Relaxed structures from a DFT study of the aqueous cleavage of the Si-Si bond of SiH(SiH3)2-SiH3 (a cluster model of silicon) by HF; 3 further explicit waters

They can include metastable forms and fragments. Learned potentials proposed many of the starting structures.

The reactants' complex (1 F, 17 H, 3 O and 4 Si atoms, singlet), relaxed in B3LYP-D4 in a continuum of water:
25
pbc="F F F"
Si -0.096 3.531 0.394
Si -0.393 1.213 0.182
Si -2.083 0.777 -1.385
Si -0.996 0.308 2.26
F 3.207 -1.179 -0.605
O 1.142 -1.669 -2.439
O 1.815 -1.93 1.225
O -0.204 -2.777 -0.307
H 0.966 3.844 1.387
H -1.363 4.161 0.849
H 0.287 4.138 -0.909
H 0.88 0.603 -0.286
H -3.333 1.474 -0.984
H -2.364 -0.682 -1.464
H -1.691 1.254 -2.738
H 0.112 0.438 3.243
H -1.359 -1.128 2.139
H -2.177 1.043 2.787
H 1.922 -1.394 -1.916
H 0.142 -2.359 -1.134
H 0.789 -0.847 -2.811
H 2.198 -2.683 1.702
H 2.655 -1.499 0.193
H 1.004 -2.283 0.758
H -1.06 -2.354 -0.141

The products' complex (1 F, 17 H, 3 O and 4 Si atoms, singlet), relaxed in B3LYP-D4 in a continuum of water:
25
pbc="F F F"
Si -2.551 0.73 -0.025
Si -0.544 -0.48 0.104
Si 1.392 0.757 0.589
Si -1.121 0.454 4.037
F -0.739 -1.484 1.426
O 1.724 -0.188 -3.467
O -0.282 0.957 -2.04
O 2.389 -2.372 -1.923
H -2.274 2.19 -0.036
H -3.306 0.382 -1.258
H -3.424 0.436 1.144
H -0.37 -1.462 -0.992
H 2.45 0.521 -0.427
H 1.941 0.383 1.921
H 1.078 2.209 0.612
H -0.931 1.256 2.804
H -2.335 -0.385 3.907
H -1.287 1.381 5.186
H 2.806 -3.112 -2.392
H 0.068 -0.4 4.267
H 0.449 0.575 -2.593
H 1.426 -0.506 -4.333
H 1.97 -1.002 -2.965
H 1.576 -2.748 -1.548
H -0.104 1.908 -1.998

An intermediate (1 F, 17 H, 3 O and 4 Si atoms, singlet), relaxed in B3LYP-D4 in a continuum of water:
25
pbc="F F F"
Si 0.052 -2.733 -0.735
Si 0.236 -0.585 -1.648
Si -1.445 0.988 -1.199
Si 2.357 0.218 -2.224
F -0.308 -1 -3.282
O -1.867 -0.861 2.618
O 0.388 0.279 2.141
O 0.007 2.824 2.21
H -0.895 -2.728 0.418
H -0.414 -3.809 -1.661
H 1.37 -3.175 -0.194
H 0.785 -0.206 -0.121
H -2.366 1.292 -2.332
H -2.303 0.536 -0.064
H -0.844 2.287 -0.772
H 2.513 1.626 -1.756
H 2.702 0.211 -3.677
H 3.413 -0.578 -1.532
H -0.513 -0.17 2.349
H -1.805 -1.775 2.292
H -2.526 -0.442 2.039
H 0.597 0.052 1.153
H 0.252 1.296 2.18
H 0.795 3.318 2.488
H -0.182 3.136 1.308
